Relaxed structures from a DFT study of Ge on Sb's site at the intrinsic stacking fault on (111) in InSb (F-43m)

They can include metastable forms, forms that only their symmetry keeps from distorting, and reference structures, such as a clean host or a free molecule. Many lattices were held, and may come from another functional. Learned potentials proposed many of the starting structures, and made any amorphous part.

A periodic cell with the fault and a point defect at one site (1 Ge, 60 In and 59 Sb atoms, charge -1), relaxed in r2SCAN:
120
Lattice="13.928 -8.0413 0 0 16.0826 0 0 0 18.9736" pbc="T T T"
In 0.001 0.001 -0.001
In 4.641 0.001 0
In 2.321 4.02 0
Sb 6.964 -4.02 2.831
Sb 11.613 -4.024 2.838
Sb 0.001 0.001 2.84
Sb 4.64 0.001 2.84
Sb 9.284 -0.001 2.833
Sb 2.32 4.019 2.841
Sb 6.956 4.017 2.837
Sb 11.606 4.022 2.834
Sb 0.001 8.041 2.832
Sb 4.641 8.041 2.833
Sb 9.286 8.04 2.834
Sb 2.321 12.07 2.838
In 9.286 -5.36 3.782
In 2.32 -1.334 3.807
In 6.962 -1.34 3.789
In 11.607 -1.341 3.782
In 0.004 2.677 3.807
In 4.637 2.678 3.807
In 9.283 2.682 3.782
In 2.32 6.699 3.789
In 6.964 6.699 3.782
In 11.609 6.703 3.79
In 0.001 10.723 3.783
In 4.641 10.723 3.782
Sb 9.289 -5.364 6.625
Sb 2.321 -1.3 6.645
Sb 6.958 -1.336 6.63
Sb 11.611 -1.342 6.625
Sb 0.034 2.662 6.645
Sb 4.608 2.661 6.646
Sb 9.28 2.679 6.625
Sb 2.321 6.695 6.63
Sb 6.959 6.698 6.625
Sb 11.612 6.705 6.631
Sb -0.001 10.727 6.626
Sb 4.642 10.727 6.625
In 11.62 -6.691 7.586
In 4.629 -2.673 7.585
In 9.283 -2.679 7.571
In 6.95 1.35 7.586
In 11.606 1.341 7.574
In -0.001 5.346 7.586
In 4.643 5.345 7.586
In 9.288 5.363 7.572
In 2.321 9.379 7.571
In 6.964 9.381 7.573
In 0.015 13.41 7.586
In 2.321 1.34 7.778
Sb 11.645 -6.684 10.438
Sb 4.607 -2.655 10.438
Sb 9.287 -2.681 10.426
Ge 2.32 1.342 10.427
Sb 11.606 1.341 10.429
Sb 6.923 1.357 10.439
Sb 0.004 5.318 10.439
Sb 4.637 5.318 10.439
Sb 9.282 5.359 10.427
Sb 2.321 9.384 10.427
Sb 6.963 9.381 10.429
Sb 0.035 13.429 10.439
In 2.32 -1.146 11.31
In 0.165 2.584 11.311
In 4.474 2.584 11.31
In 9.302 -5.37 11.366
In 11.622 -1.351 11.367
In 6.954 -1.336 11.35
In 9.265 2.671 11.368
In 2.32 6.691 11.351
In 6.946 6.689 11.367
In 11.614 6.705 11.351
In 0 10.742 11.366
In 4.64 10.742 11.367
Sb 9.29 -5.364 14.227
Sb 2.321 -1.325 14.191
Sb 6.962 -1.339 14.216
Sb 11.61 -1.343 14.227
Sb 0.012 2.674 14.191
Sb 4.63 2.673 14.191
Sb 9.28 2.678 14.228
Sb 2.321 6.7 14.217
Sb 6.958 6.698 14.228
Sb 11.607 6.702 14.217
Sb 0 10.729 14.227
Sb 4.642 10.728 14.227
In 11.627 -6.696 15.162
In 4.628 -2.665 15.161
In 9.282 -2.679 15.168
In 2.321 1.341 15.182
In 6.944 1.346 15.162
In 11.608 1.341 15.17
In 0.005 5.342 15.161
In 4.637 5.342 15.162
In 9.287 5.363 15.169
In 2.32 9.379 15.168
In 6.964 9.383 15.17
In 0.013 13.418 15.162
Sb 11.61 -6.702 18.012
Sb 4.641 -2.676 18.011
Sb 9.287 -2.681 18.016
Sb 2.321 1.341 18.027
Sb 6.959 1.339 18.012
Sb 11.606 1.341 18.018
Sb 0.002 5.358 18.012
Sb 4.639 5.358 18.012
Sb 9.283 5.36 18.017
Sb 2.321 9.384 18.017
Sb 6.963 9.381 18.017
Sb 0.001 13.406 18.012
In 6.961 -4.018 18.962
In 11.61 -4.022 18.968
In 9.282 0.001 18.964
In 6.96 4.019 18.967
In 11.609 4.024 18.965
In 0.001 8.038 18.963
In 4.641 8.038 18.964
In 9.288 8.042 18.965
In 2.321 12.067 18.968

A periodic cell with the fault and a point defect at one site (1 Ge, 60 In and 59 Sb atoms, charge -1), relaxed in r2SCAN:
120
Lattice="13.928 -8.0413 0 0 16.0826 0 0 0 18.9736" pbc="T T T"
Sb 6.963 -4.018 2.828
Sb 11.608 -4.021 2.829
Sb 0.003 0.002 2.821
Sb 4.642 0.002 2.827
Sb 9.281 0.002 2.823
Sb 2.322 4.02 2.827
Sb 6.962 4.02 2.827
Sb 11.604 4.021 2.83
Sb 0.001 8.04 2.828
Sb 4.642 8.038 2.823
Sb 9.284 8.04 2.83
Sb 2.321 12.064 2.829
In 9.285 -5.36 3.775
In 2.322 -1.337 3.78
In 6.962 -1.337 3.78
In 11.603 -1.338 3.774
In 0.003 2.68 3.779
In 4.643 2.681 3.782
In 9.281 2.681 3.781
In 2.323 6.698 3.78
In 6.962 6.698 3.78
In 11.61 6.704 3.775
In 0 10.722 3.775
In 4.643 10.719 3.775
Sb 9.284 -5.36 6.621
Sb 2.321 -1.335 6.625
Sb 6.961 -1.334 6.626
Sb 11.605 -1.34 6.621
Sb 0.004 2.679 6.625
Sb 4.642 2.681 6.624
Sb 9.278 2.679 6.626
Sb 2.324 6.697 6.626
Sb 6.959 6.697 6.626
Sb 11.606 6.702 6.621
Sb -0.001 10.721 6.621
Sb 4.642 10.721 6.621
In 11.608 -6.699 7.577
In 4.641 -2.68 7.58
In 9.282 -2.678 7.577
In 2.326 1.344 7.598
In 6.957 1.344 7.6
In 11.603 1.342 7.577
In -0.001 5.361 7.58
In 4.642 5.355 7.599
In 9.285 5.361 7.58
In 2.321 9.379 7.577
In 6.963 9.379 7.577
In 0.001 13.403 7.577
Sb 11.608 -6.699 10.431
Sb 4.641 -2.673 10.434
Sb 9.28 -2.678 10.431
Sb 11.601 1.342 10.431
Sb 2.352 1.359 10.446
Sb 6.929 1.359 10.449
Sb 4.641 5.322 10.448
Sb 0.005 5.357 10.433
Sb 9.278 5.357 10.433
Sb 2.321 9.377 10.431
Sb 6.962 9.376 10.431
Sb 0.002 13.404 10.431
In 9.282 -5.361 11.382
In 2.318 -1.325 11.392
In 6.963 -1.325 11.392
In 11.609 -1.343 11.38
In 0.011 2.671 11.392
In 9.27 2.672 11.393
In 13.926 2.679 11.382
In 2.333 6.694 11.392
In 6.948 6.693 11.392
In 11.601 6.699 11.38
In 4.641 10.726 11.38
In 4.639 2.679 11.578
Sb 9.284 -5.36 14.237
Sb 2.327 -1.296 14.246
Sb 6.957 -1.298 14.246
Sb 11.604 -1.338 14.236
Sb 0.038 2.664 14.245
Ge 4.64 2.682 14.228
Sb 9.245 2.664 14.246
Sb 2.354 6.675 14.246
Sb 6.93 6.675 14.246
Sb 11.608 6.702 14.236
Sb -0.001 10.723 14.238
Sb 4.641 10.719 14.236
In 2.488 1.439 15.109
In 6.794 1.438 15.107
In 4.643 5.169 15.108
In 11.625 -6.691 15.168
In 4.642 -2.671 15.155
In 9.267 -2.668 15.169
In 11.587 1.351 15.169
In 0.008 5.356 15.155
In 9.276 5.356 15.155
In 2.321 9.36 15.169
In 6.963 9.361 15.169
In 0.018 13.415 15.168
Sb 11.607 -6.701 18.017
Sb 4.643 -2.667 18.009
Sb 9.285 -2.678 18.017
Sb 2.327 1.344 17.976
Sb 6.957 1.344 17.974
Sb 11.604 1.339 18.017
Sb 0.011 5.355 18.009
Sb 4.643 5.354 17.975
Sb 9.275 5.355 18.009
Sb 2.323 9.381 18.018
Sb 6.961 9.381 18.017
Sb -0.001 13.404 18.017
In 0.016 0.01 18.947
In 9.267 0.011 18.949
In 4.642 8.021 18.949
In 6.958 -4.017 18.956
In 11.613 -4.017 18.957
In 4.643 0.023 18.956
In 2.341 4.01 18.955
In 6.946 4.011 18.955
In 11.6 4.024 18.957
In 0 8.035 18.956
In 9.284 8.035 18.957
In 2.328 12.067 18.957

A periodic cell with the fault and a point defect at one site (1 Ge, 60 In and 59 Sb atoms, charge -1), relaxed in r2SCAN:
120
Lattice="13.928 -8.0413 0 0 16.0826 0 0 0 18.9736" pbc="T T T"
In 0.002 0.002 0.005
In 4.642 0.008 0.022
In 9.282 0.002 0.005
In 2.327 4.018 0.022
In 6.958 4.018 0.023
In 4.642 8.039 0.005
Sb 6.962 -4.018 2.836
Sb 11.609 -4.02 2.837
Sb 0.011 0.007 2.843
Sb 9.274 0.006 2.843
Sb 11.603 4.021 2.837
Sb 0.001 8.04 2.836
Sb 4.642 8.029 2.844
Sb 9.284 8.04 2.837
Sb 2.322 12.065 2.837
Sb 4.642 0.041 2.858
Sb 2.357 4.001 2.858
Sb 6.928 4.001 2.859
In 9.285 -5.36 3.781
In 2.34 -1.336 3.792
In 6.945 -1.337 3.792
In 11.599 -1.335 3.777
In 0.013 2.696 3.791
In 9.273 2.695 3.792
In 2.314 6.684 3.792
In 6.97 6.684 3.792
In 11.615 6.707 3.777
In 0 10.722 3.781
In 4.643 10.713 3.777
In 4.642 2.681 3.987
Sb 9.284 -5.361 6.626
Sb 2.326 -1.297 6.633
Sb 6.959 -1.297 6.633
Sb 11.606 -1.34 6.622
Sb 0.039 2.664 6.633
Ge 4.643 2.681 6.626
Sb 9.246 2.663 6.633
Sb 2.356 6.677 6.634
Sb 6.929 6.676 6.634
Sb 11.607 6.702 6.622
Sb -0.001 10.722 6.625
Sb 4.642 10.721 6.622
In 4.643 -2.668 7.545
In 2.487 1.437 7.502
In 6.798 1.437 7.502
In 4.643 5.171 7.502
In 0.01 5.356 7.545
In 9.275 5.355 7.546
In 11.625 -6.692 7.559
In 9.269 -2.668 7.56
In 11.588 1.348 7.56
In 2.323 9.363 7.56
In 6.961 9.362 7.561
In 0.016 13.415 7.559
Sb 11.611 -6.699 10.42
Sb 4.642 -2.679 10.411
Sb 9.28 -2.677 10.42
Sb 2.334 1.347 10.383
Sb 6.951 1.347 10.384
Sb 11.601 1.342 10.421
Sb 4.642 5.346 10.384
Sb 0.001 5.36 10.411
Sb 9.283 5.36 10.411
Sb 2.321 9.375 10.42
Sb 6.963 9.376 10.421
Sb 0.004 13.405 10.42
In 9.284 -5.361 11.368
In 2.325 -1.321 11.36
In 6.957 -1.321 11.361
In 11.609 -1.343 11.367
In 0.019 2.675 11.36
In 4.642 2.68 11.38
In 9.264 2.675 11.361
In 2.335 6.686 11.361
In 6.949 6.686 11.361
In 11.603 6.699 11.366
In -0.001 10.721 11.368
In 4.641 10.725 11.367
Sb 9.286 -5.361 14.228
Sb 2.323 -1.336 14.223
Sb 6.963 -1.336 14.223
Sb 11.609 -1.342 14.227
Sb 0.004 2.68 14.222
Sb 4.642 2.681 14.237
Sb 9.282 2.68 14.223
Sb 2.324 6.698 14.223
Sb 6.961 6.699 14.223
Sb 11.603 6.7 14.227
Sb -0.001 10.722 14.228
Sb 4.642 10.725 14.228
In 11.611 -6.701 15.175
In 4.643 -2.675 15.18
In 9.283 -2.678 15.175
In 2.322 1.341 15.185
In 6.963 1.342 15.185
In 11.604 1.341 15.175
In 0.004 5.359 15.18
In 4.644 5.36 15.185
In 9.281 5.359 15.18
In 2.322 9.379 15.176
In 6.963 9.379 15.175
In 0.002 13.406 15.175
Sb 11.608 -6.701 18.021
Sb 4.642 -2.671 18.027
Sb 9.284 -2.678 18.021
Sb 2.323 1.342 18.028
Sb 6.962 1.342 18.028
Sb 11.604 1.34 18.021
Sb 0.007 5.357 18.026
Sb 4.643 5.359 18.029
Sb 9.277 5.357 18.026
Sb 2.322 9.38 18.021
Sb 6.962 9.38 18.021
Sb 0 13.405 18.021
In 6.962 -4.02 18.969
In 11.607 -4.019 18.97
In 11.606 4.022 18.97
In -0.001 8.04 18.97
In 9.286 8.04 18.971
In 2.322 12.063 18.97

A periodic cell with the fault and a point defect at one site (1 Ge, 60 In and 59 Sb atoms, charge -1), relaxed in r2SCAN:
120
Lattice="13.928 -8.0413 0 0 16.0826 0 0 0 18.9736" pbc="T T T"
Sb 6.963 -4.019 2.828
Sb 11.616 -4.027 2.822
Sb 0.006 0.003 2.785
Sb 4.635 0.003 2.784
Sb 9.282 -0.001 2.829
Sb 2.321 4.013 2.785
Sb 6.953 4.014 2.821
Sb 11.606 4.023 2.829
Sb 0.001 8.04 2.829
Sb 4.64 8.039 2.829
Sb 9.287 8.04 2.829
Sb 2.32 12.073 2.822
In 9.29 -5.358 3.768
In 2.321 -1.319 3.765
In 6.945 -1.33 3.759
In 11.606 -1.346 3.768
In 0.018 2.67 3.765
In 4.624 2.67 3.765
In 9.279 2.684 3.768
In 2.321 6.68 3.76
In 6.964 6.694 3.768
In 11.624 6.712 3.76
In 0.005 10.725 3.768
In 4.637 10.725 3.767
Sb 9.286 -5.361 6.617
Sb 2.32 -1.338 6.614
Sb 6.958 -1.338 6.611
Sb 11.607 -1.343 6.617
Sb 0.001 2.679 6.614
Sb 4.64 2.679 6.614
Sb 9.282 2.681 6.617
Sb 2.32 6.696 6.611
Sb 6.962 6.699 6.617
Sb 11.61 6.704 6.611
Sb 0 10.723 6.617
Sb 4.64 10.723 6.616
In 11.61 -6.7 7.574
In 4.639 -2.678 7.574
In 9.28 -2.678 7.567
In 2.321 1.34 7.575
In 6.96 1.34 7.574
In 11.606 1.34 7.568
In 0.001 5.357 7.574
In 4.641 5.357 7.574
In 9.289 5.363 7.568
In 2.32 9.377 7.568
In 6.963 9.381 7.568
In 0.002 13.405 7.574
Sb 11.61 -6.7 10.431
Sb 4.637 -2.677 10.431
Sb 9.281 -2.679 10.425
Sb 2.32 1.341 10.429
Sb 6.957 1.341 10.431
Sb 11.604 1.34 10.425
Sb -0.001 5.355 10.431
Sb 4.64 5.356 10.431
Sb 9.287 5.362 10.426
Sb 2.32 9.378 10.425
Sb 6.962 9.381 10.425
Sb 0.002 13.405 10.431
In 9.284 -5.361 11.383
In 2.318 -1.334 11.404
In 6.96 -1.341 11.391
In 11.605 -1.342 11.383
In 0.003 2.676 11.404
In 4.636 2.677 11.405
In 9.281 2.681 11.383
In 2.319 6.699 11.392
In 6.961 6.699 11.383
In 11.607 6.702 11.391
In -0.001 10.722 11.383
In 4.64 10.722 11.383
Sb 9.286 -5.36 14.237
Sb 6.95 -1.333 14.244
Sb 11.605 -1.343 14.237
Sb 9.283 2.681 14.237
Sb 2.32 6.687 14.245
Sb 6.963 6.699 14.237
Sb 11.618 6.709 14.244
Sb 0.001 10.723 14.237
Sb 4.639 10.723 14.237
Sb 2.32 -1.301 14.254
Sb 0.033 2.661 14.254
Sb 4.607 2.66 14.256
In 11.618 -6.684 15.193
In 9.274 -2.675 15.18
In 13.92 -2.699 15.194
In 11.606 1.34 15.183
In 6.951 1.357 15.193
In 4.65 5.342 15.193
In 9.294 5.367 15.18
In 2.32 9.371 15.181
In 6.963 9.383 15.183
In 0.019 13.405 15.193
In 4.622 13.405 15.193
In 2.319 1.34 15.379
Sb 11.645 -6.717 18.035
Sb 9.284 -2.68 18.025
Sb 4.637 -2.639 18.035
Ge 2.32 1.341 18.018
Sb 6.924 1.324 18.035
Sb 11.605 1.341 18.027
Sb 0.033 5.335 18.035
Sb 4.609 5.335 18.035
Sb 9.286 5.362 18.025
Sb 2.321 9.38 18.025
Sb 6.963 9.381 18.027
Sb 0.005 13.445 18.035
In 11.616 -4.026 18.945
In 0.166 0.097 18.894
In 4.475 0.096 18.893
In 2.321 3.829 18.894
In 6.955 4.015 18.944
In 2.321 12.074 18.944
In 6.948 -4.009 18.955
In 9.266 0.009 18.957
In 11.624 4.033 18.956
In 0.001 8.022 18.956
In 4.64 8.02 18.957
In 9.303 8.05 18.957

A periodic cell with the fault and a point defect at one site (1 Ge, 60 In and 59 Sb atoms, charge -1), relaxed in r2SCAN:
120
Lattice="13.928 -8.0413 0 0 16.0826 0 0 0 18.9736" pbc="T T T"
In 11.598 -4.04 0.006
In 4.63 0.016 0.007
In 2.329 4.002 0.007
In 11.626 4.023 0.007
In 9.297 8.058 0.007
In 2.301 12.065 0.007
In 0 0 0.196
Sb 6.962 -4.019 2.835
Sb 11.64 -4.047 2.845
Ge 0 0 2.832
Sb 4.602 -0.015 2.846
Sb 9.285 0 2.838
Sb 2.287 3.994 2.846
Sb 6.965 4.022 2.835
Sb 11.612 4.063 2.846
Sb -0.001 8.04 2.835
Sb 4.641 8.042 2.838
Sb 9.323 8.026 2.846
Sb 2.314 12.105 2.846
In 2.154 -1.243 3.708
In -0.001 2.489 3.706
In 11.772 6.798 3.705
In 9.294 -5.365 3.755
In 11.608 -1.361 3.766
In 6.944 -1.33 3.766
In 4.634 2.676 3.755
In 9.303 2.693 3.767
In 2.319 6.681 3.766
In 6.982 6.711 3.766
In 0 10.732 3.756
In 4.625 10.735 3.766
Sb 9.294 -5.366 6.609
Sb 2.314 -1.336 6.575
Sb 6.961 -1.34 6.615
Sb 11.608 -1.342 6.615
Sb -0.001 2.673 6.574
Sb 4.633 2.676 6.61
Sb 9.286 2.683 6.616
Sb 2.319 6.699 6.615
Sb 6.966 6.701 6.616
Sb 11.613 6.706 6.573
Sb -0.001 10.733 6.61
Sb 4.64 10.724 6.615
In 11.624 -6.711 7.559
In 4.625 -2.669 7.552
In 9.284 -2.686 7.56
In 2.303 1.331 7.559
In 6.959 1.345 7.561
In 11.612 1.343 7.561
In 0 5.34 7.552
In 4.644 5.356 7.561
In 9.304 5.372 7.552
In 2.315 9.384 7.561
In 6.968 9.386 7.56
In -0.001 13.423 7.559
Sb 11.606 -6.701 10.42
Sb 4.636 -2.677 10.414
Sb 9.283 -2.681 10.421
Sb 2.32 1.34 10.42
Sb 6.963 1.342 10.422
Sb 11.607 1.34 10.421
Sb -0.001 5.355 10.415
Sb 4.643 5.36 10.421
Sb 9.289 5.364 10.415
Sb 13.926 5.362 10.42
Sb 2.319 9.381 10.421
Sb 6.963 9.384 10.421
In 9.286 -5.362 11.38
In 13.926 -5.364 11.381
In 2.317 -1.339 11.381
In 6.959 -1.341 11.375
In 11.607 -1.343 11.375
In 4.638 2.679 11.381
In 9.285 2.684 11.375
In 13.926 2.683 11.38
In 2.317 6.698 11.375
In 6.966 6.701 11.375
In 11.608 6.703 11.382
In 4.64 10.725 11.374
Sb 9.291 -5.364 14.238
Sb 2.318 -1.338 14.236
Sb 6.961 -1.339 14.232
Sb 11.608 -1.342 14.232
Sb -0.001 2.678 14.237
Sb 4.636 2.677 14.238
Sb 9.286 2.683 14.233
Sb 2.32 6.7 14.233
Sb 6.966 6.702 14.232
Sb 11.609 6.703 14.237
Sb -0.001 10.73 14.238
Sb 4.641 10.725 14.232
In 11.612 -6.703 15.206
In 4.64 -2.678 15.191
In 9.283 -2.681 15.183
In 2.315 1.338 15.205
In 6.964 1.343 15.183
In 11.609 1.34 15.183
In 0 5.358 15.191
In 4.645 5.361 15.184
In 9.288 5.363 15.192
In 2.32 9.382 15.183
In 6.964 9.385 15.183
In 0 13.409 15.206
Sb 11.641 -6.721 18.045
Sb 4.629 -2.673 18.032
Sb 9.285 -2.682 18.026
Sb 2.286 1.32 18.045
Sb 6.961 1.341 18.026
Sb 11.607 1.342 18.026
Sb -0.001 5.346 18.033
Sb 4.641 5.359 18.026
Sb 9.297 5.368 18.033
Sb 2.319 9.383 18.026
Sb 6.965 9.382 18.025
Sb -0.001 13.442 18.045
In 6.954 -4.015 18.966
In 9.285 0 18.971
In 6.973 4.026 18.967
In 0 8.031 18.967
In 4.642 8.042 18.97
